Relaxed surfaces of Fe2WO6 (Pbcn)

Miller indices refer to the conventional cell with roughly a = 4.6 Å, b = 16.8 Å, c = 5.0 Å. A slab's termination, or an adsorbate's site, needn't be the most stable one. Unless it was free, the lattice is the bulk crystal's, which may come from another functional.

A (010) slab with H added as an adsorbate (16 Fe, 1 H, 48 O and 8 W atoms, net moment 1 μB), relaxed in r2SCAN+U with the first 24 atoms held:
73
Lattice="4.576 4.9772 0 -4.576 4.9772 0 0 0 30.0994" pbc="T T F"
O 1.103 2.774 6.127
O -1.116 4.696 6.127
O 3.463 4.693 6.127
O 1.106 7.748 6.127
Fe -2.296 6.227 6.604
Fe 2.285 6.22 6.604
W -0.008 3.736 7.244
W -0.002 8.709 7.244
O -1.079 2.195 7.589
O -3.504 5.271 7.589
O 1.071 5.271 7.589
O -1.078 7.172 7.59
O 1.01 2.892 8.804
O -1.017 4.573 8.805
O 3.558 4.575 8.804
O 1.009 7.871 8.806
Fe -0.004 1.245 9.246
Fe -0.004 6.222 9.248
Fe -2.293 3.733 9.995
Fe 2.283 3.734 9.989
O -1.276 2.083 10.413
O -3.309 5.384 10.412
O 1.267 5.384 10.412
O -1.276 7.061 10.412
O 1.244 2.829 11.688
O -1.253 4.638 11.687
O 3.323 4.638 11.686
O 1.244 7.805 11.686
W -2.294 6.223 11.906
W 2.283 6.221 11.902
Fe -0.007 8.71 12.849
Fe -0.007 3.734 12.854
O -1.093 2.019 13.113
O -3.492 5.446 13.111
O 1.084 5.445 13.111
O -1.093 6.995 13.112
O 1.088 2.959 14.492
O -1.097 4.505 14.49
O 3.486 4.51 14.483
O 1.079 7.929 14.484
Fe -0.01 1.259 14.748
Fe 0.001 6.206 14.747
W -2.316 3.741 15.691
W 2.302 3.728 15.694
O -1.255 2.157 15.918
O -3.343 5.315 15.909
O 1.251 5.31 15.914
O -1.242 7.125 15.913
O 1.286 2.885 17.194
O -1.29 4.587 17.184
O 3.315 4.561 17.188
O 1.272 7.873 17.191
Fe -2.271 6.232 17.647
Fe 2.306 6.222 17.602
Fe -0.001 3.746 18.286
Fe -0.028 8.653 18.368
O -0.972 2.078 18.786
O -3.548 5.398 18.841
O 1.022 5.372 18.762
O -1.03 7.048 18.834
O 3.468 4.639 20.025
O 1.081 7.754 19.996
O -0.996 4.607 20.055
O 1.018 2.867 20.198
W -0.076 1.115 20.346
W 0.097 6.172 20.398
H 0.341 3.478 20.551
Fe -2.303 3.735 21.012
Fe 2.49 3.617 21.308
O -1.128 2.166 21.449
O -3.483 5.217 21.495
O 1.185 5.257 21.494
O -0.99 7.02 21.587

A (010) slab with H added as an adsorbate (16 Fe, 1 H, 48 O and 8 W atoms, net moment 1 μB), relaxed in r2SCAN+U with the first 24 atoms held:
73
Lattice="4.576 4.9772 0 -4.576 4.9772 0 0 0 30.0994" pbc="T T F"
O 1.103 2.774 6.127
O -1.116 4.696 6.127
O 3.463 4.693 6.127
O 1.106 7.748 6.127
Fe -2.296 6.227 6.604
Fe 2.285 6.22 6.604
W -0.008 3.736 7.244
W -0.002 8.709 7.244
O -1.079 2.195 7.589
O -3.504 5.271 7.589
O 1.071 5.271 7.589
O -1.078 7.172 7.59
O 1.01 2.892 8.804
O -1.017 4.573 8.805
O 3.558 4.575 8.804
O 1.009 7.871 8.806
Fe -0.004 1.245 9.246
Fe -0.004 6.222 9.248
Fe -2.293 3.733 9.995
Fe 2.283 3.734 9.989
O -1.276 2.083 10.413
O -3.309 5.384 10.412
O 1.267 5.384 10.412
O -1.276 7.061 10.412
O 1.243 2.827 11.688
O -1.253 4.636 11.685
O 3.321 4.636 11.685
O 1.243 7.806 11.69
W -2.294 6.222 11.901
W 2.281 6.223 11.906
Fe -0.004 3.735 12.855
Fe -0.012 8.715 12.855
O -1.091 2.016 13.113
O -3.492 5.444 13.111
O 1.083 5.445 13.108
O -1.094 6.995 13.112
O 1.093 2.956 14.489
O -1.09 4.5 14.485
O 3.495 4.502 14.495
O 1.09 7.928 14.484
Fe 0.002 1.231 14.741
Fe -0.03 6.225 14.743
W -2.29 3.706 15.69
W 2.263 3.755 15.708
O -1.241 2.14 15.913
O -3.318 5.311 15.907
O 1.247 5.324 15.897
O -1.244 7.127 15.919
O 1.279 2.909 17.184
O -1.248 4.568 17.171
O 3.305 4.586 17.205
O 1.284 7.88 17.196
Fe -2.27 6.194 17.531
Fe 2.336 6.249 17.653
Fe 0.02 3.784 18.37
Fe -0.011 8.703 18.364
O -0.963 2.124 18.813
O -3.551 5.388 18.78
O 1.017 5.44 18.791
O -1.111 7.105 18.824
H 2.099 2.534 19.484
O 1.251 2.773 19.985
O -1.005 4.685 20.001
O 1.081 7.781 20.001
O 3.512 4.713 20.094
W 0.01 1.168 20.356
W 0.048 6.228 20.418
Fe -2.234 3.732 20.973
Fe 2.324 3.769 21.383
O -0.977 2.271 21.458
O -3.384 5.252 21.468
O -1.049 7.141 21.532
O 1.119 5.348 21.57

A (010) slab with H added as an adsorbate (16 Fe, 1 H, 48 O and 8 W atoms, net moment 1 μB), relaxed in r2SCAN+U with the first 24 atoms held:
73
Lattice="4.576 4.9772 0 -4.576 4.9772 0 0 0 30.0994" pbc="T T F"
O 1.103 2.774 6.127
O -1.116 4.696 6.127
O 3.463 4.693 6.127
O 1.106 7.748 6.127
Fe -2.296 6.227 6.604
Fe 2.285 6.22 6.604
W -0.008 3.736 7.244
W -0.002 8.709 7.244
O -1.079 2.195 7.589
O -3.504 5.271 7.589
O 1.071 5.271 7.589
O -1.078 7.172 7.59
O 1.01 2.892 8.804
O -1.017 4.573 8.805
O 3.558 4.575 8.804
O 1.009 7.871 8.806
Fe -0.004 1.245 9.246
Fe -0.004 6.222 9.248
Fe -2.293 3.733 9.995
Fe 2.283 3.734 9.989
O -1.276 2.083 10.413
O -3.309 5.384 10.412
O 1.267 5.384 10.412
O -1.276 7.061 10.412
O 1.24 2.826 11.69
O -1.251 4.641 11.687
O 3.326 4.639 11.687
O 1.242 7.804 11.687
W -2.296 6.224 11.896
W 2.286 6.221 11.903
Fe -0.011 3.733 12.856
Fe -0.003 8.712 12.854
O -1.09 2.015 13.113
O -3.491 5.448 13.113
O 1.083 5.446 13.11
O -1.093 6.997 13.111
O 1.092 2.956 14.494
O -1.089 4.503 14.487
O 3.487 4.503 14.494
O 1.089 7.936 14.484
Fe 0.011 1.23 14.747
Fe -0.024 6.235 14.721
W -2.282 3.71 15.701
W 2.257 3.77 15.702
O -1.241 2.142 15.909
O -3.316 5.312 15.914
O 1.238 5.323 15.9
O -1.238 7.132 15.914
O 1.284 2.906 17.197
O -1.25 4.554 17.184
O 3.314 4.58 17.197
O 1.272 7.869 17.186
Fe -2.192 6.246 17.501
Fe 2.303 6.228 17.654
Fe 0.021 3.746 18.396
Fe -0.051 8.637 18.353
O -0.994 2.097 18.798
O -3.496 5.379 18.769
O 1.021 5.387 18.789
O -1.054 7.061 18.787
O -1.032 4.676 20.034
O 1.05 7.79 19.965
O 3.503 4.739 20.073
W 0.164 1.137 20.205
O 0.927 2.812 20.204
W 0.017 6.224 20.393
Fe -2.283 3.727 20.977
Fe 2.313 3.719 21.145
O -3.386 5.234 21.468
O 1.17 5.413 21.532
O -1.074 7.126 21.505
O -1.248 2.143 21.588
H 2.646 6.466 21.84

A (010) slab (16 Fe, 48 O and 8 W atoms), relaxed in r2SCAN+U with the first 24 atoms held:
72
Lattice="4.576 4.9772 0 -4.576 4.9772 0 0 0 30.0994" pbc="T T F"
O 1.103 2.774 6.127
O -1.116 4.696 6.127
O 3.463 4.693 6.127
O 1.106 7.748 6.127
Fe -2.296 6.227 6.604
Fe 2.285 6.22 6.604
W -0.008 3.736 7.244
W -0.002 8.709 7.244
O -1.079 2.195 7.589
O -3.504 5.271 7.589
O 1.071 5.271 7.589
O -1.078 7.172 7.59
O 1.01 2.892 8.804
O -1.017 4.573 8.805
O 3.558 4.575 8.804
O 1.009 7.871 8.806
Fe -0.004 1.245 9.246
Fe -0.004 6.222 9.248
Fe -2.293 3.733 9.995
Fe 2.283 3.734 9.989
O -1.276 2.083 10.413
O -3.309 5.384 10.412
O 1.267 5.384 10.412
O -1.276 7.061 10.412
O 1.241 2.827 11.685
O -1.25 4.641 11.685
O 3.326 4.64 11.685
O 1.242 7.804 11.685
W -2.293 6.223 11.903
W 2.285 6.221 11.903
Fe -0.005 3.734 12.853
Fe -0.004 8.711 12.854
O -1.092 2.019 13.113
O -3.492 5.449 13.112
O 1.083 5.449 13.112
O -1.092 6.996 13.112
O 1.085 2.961 14.484
O -1.091 4.508 14.485
O 3.486 4.508 14.484
O 1.085 7.937 14.485
Fe -0.004 1.247 14.744
Fe -0.004 6.224 14.744
W -2.292 3.735 15.694
W 2.284 3.735 15.694
O -1.249 2.153 15.914
O -3.333 5.316 15.911
O 1.243 5.317 15.911
O -1.249 7.131 15.913
O 1.268 2.898 17.184
O -1.274 4.574 17.184
O 3.302 4.574 17.184
O 1.268 7.875 17.184
Fe -2.289 6.224 17.606
Fe 2.287 6.225 17.606
Fe -0.003 3.736 18.35
Fe -0.003 8.712 18.349
O -1.017 2.089 18.794
O -3.565 5.386 18.792
O 1.011 5.385 18.792
O -1.017 7.067 18.794
O 1.074 2.785 20.007
O -1.078 4.688 20.006
O 3.499 4.687 20.006
O 1.073 7.762 20.007
W 0 1.246 20.353
W -0.001 6.224 20.353
Fe -2.287 3.732 20.992
Fe 2.288 3.734 20.992
O -1.108 2.207 21.472
O -3.467 5.261 21.469
O 1.107 5.262 21.47
O -1.11 7.185 21.471
